Relaxed surfaces of AgAuRh2Sb4Mg4 (I-4)

Miller indices refer to the conventional cell with roughly a = 6.4 Å, c = 12.5 Å. A slab's termination, or an adsorbate's site, needn't be the most stable one. Unless it was free, the lattice is the bulk crystal's, which may come from another functional.

A (112) slab (2 Ag, 2 Au, 8 Mg, 4 Rh and 8 Sb atoms), relaxed in RPBE with the first 12 atoms held:
24
Lattice="7.8722 0 0 0 9.2068 0 0 0 20.118" pbc="T T F"
Ag 0 0 8.222
Au 3.936 2.302 8.222
Rh 0 4.603 8.222
Rh 3.936 6.905 8.222
Mg 5.239 4.613 9.091
Mg 1.315 2.359 9.182
Mg 1.326 6.848 9.166
Mg 5.172 9.197 9.184
Sb 7.869 4.486 10.934
Sb 3.964 7.005 10.935
Sb 7.753 0.118 11.096
Sb 3.827 2.202 11.126
Sb 6.629 2.448 7.316
Sb 2.703 9.075 7.313
Sb 2.563 4.739 7.408
Sb 6.494 6.755 7.436
Rh 5.172 0.016 11.824
Rh 1.244 2.28 11.82
Ag 5.185 4.626 12.065
Au 1.271 6.885 12.071
Mg 2.552 0.001 12.666
Mg 6.515 2.25 12.694
Mg 2.469 4.526 12.711
Mg 6.514 7.027 12.693

A (112) slab (2 Ag, 2 Au, 8 Mg, 4 Rh and 8 Sb atoms), relaxed in RPBE with the first 12 atoms held:
24
Lattice="7.8722 0 0 0 9.2068 0 0 0 20.118" pbc="T T F"
Sb 6.629 2.448 6.066
Sb 2.703 9.075 6.063
Sb 2.563 4.739 6.158
Sb 6.494 6.755 6.186
Ag 0 0 6.972
Au 3.936 2.302 6.972
Rh 0 4.603 6.972
Rh 3.936 6.905 6.972
Mg 5.239 4.613 7.841
Mg 1.315 2.359 7.932
Mg 1.326 6.848 7.916
Mg 5.172 9.197 7.934
Sb 0.008 4.484 9.684
Sb 3.99 6.976 9.686
Sb 7.814 0.063 9.946
Sb 3.881 2.232 10.086
Rh 1.268 2.273 10.589
Rh 5.212 9.194 10.596
Au 1.304 6.858 10.847
Ag 5.22 4.636 10.867
Mg 2.599 9.172 11.443
Mg 6.575 2.24 11.474
Mg 2.464 4.52 11.521
Mg 6.538 7.006 11.495

A (112) slab (2 Ag, 2 Au, 8 Mg, 4 Rh and 8 Sb atoms), relaxed in RPBE with the first 12 atoms held:
24
Lattice="7.8722 0 0 0 9.2068 0 0 0 20.118" pbc="T T F"
Mg 2.552 0.001 6.202
Mg 6.515 2.25 6.174
Mg 2.469 4.526 6.157
Mg 6.514 7.027 6.175
Ag 5.185 4.626 6.803
Au 1.271 6.885 6.797
Rh 5.172 0.016 7.044
Rh 1.244 2.28 7.048
Sb 3.827 2.202 7.742
Sb 7.753 0.118 7.772
Sb 7.869 4.486 7.934
Sb 3.964 7.005 7.933
Mg 1.139 7.044 9.725
Mg 5.156 0.078 9.799
Mg 1.243 2.241 9.815
Mg 5.058 4.462 9.781
Rh 7.76 4.635 10.537
Rh 3.823 6.881 10.539
Au 3.815 2.258 10.944
Ag 7.742 0.037 11.075
Sb 2.416 4.768 11.415
Sb 6.345 6.72 11.406
Sb 6.555 2.539 11.68
Sb 2.648 9.007 11.672

A (112) slab with H added as an adsorbate (2 Ag, 2 Au, 1 H, 8 Mg, 4 Rh and 8 Sb atoms), relaxed in RPBE with the first 12 atoms held:
25
Lattice="7.8722 0 0 0 9.2068 0 0 0 20.118" pbc="T T F"
Sb 6.629 2.448 6.066
Sb 2.703 9.075 6.063
Sb 2.563 4.739 6.158
Sb 6.494 6.755 6.186
Ag 0 0 6.972
Au 3.936 2.302 6.972
Rh 0 4.603 6.972
Rh 3.936 6.905 6.972
Mg 5.239 4.613 7.841
Mg 1.315 2.359 7.932
Mg 1.326 6.848 7.916
Mg 5.172 9.197 7.934
Sb 0.007 4.494 9.683
Sb 3.98 6.987 9.659
Sb 7.786 0.083 9.92
Sb 3.876 2.255 10.007
Rh 1.276 2.267 10.574
Rh 5.212 0.006 10.757
Ag 5.236 4.653 10.835
Au 1.28 6.906 10.813
Mg 6.57 2.243 11.503
Mg 2.476 4.553 11.452
Mg 2.634 9.195 11.498
Mg 6.52 7.05 11.568
H 4.583 8.856 12.274

A (112) slab with H added as an adsorbate (2 Ag, 2 Au, 1 H, 8 Mg, 4 Rh and 8 Sb atoms), relaxed in RPBE with the first 12 atoms held:
25
Lattice="7.8722 0 0 0 9.2068 0 0 0 20.118" pbc="T T F"
Sb 6.629 2.448 6.066
Sb 2.703 9.075 6.063
Sb 2.563 4.739 6.158
Sb 6.494 6.755 6.186
Ag 0 0 6.972
Au 3.936 2.302 6.972
Rh 0 4.603 6.972
Rh 3.936 6.905 6.972
Mg 5.239 4.613 7.841
Mg 1.315 2.359 7.932
Mg 1.326 6.848 7.916
Mg 5.172 9.197 7.934
Sb 7.841 4.46 9.692
Sb 3.971 6.984 9.678
Sb 7.788 0.032 9.903
Sb 3.823 2.204 9.982
Rh 1.224 2.233 10.574
Ag 5.196 4.596 10.825
Au 1.256 6.857 10.813
Rh 5.173 9.176 10.773
Mg 6.52 2.161 11.52
Mg 2.449 4.507 11.464
Mg 2.585 9.159 11.497
Mg 6.493 7.005 11.565
H 5.535 0.428 12.339
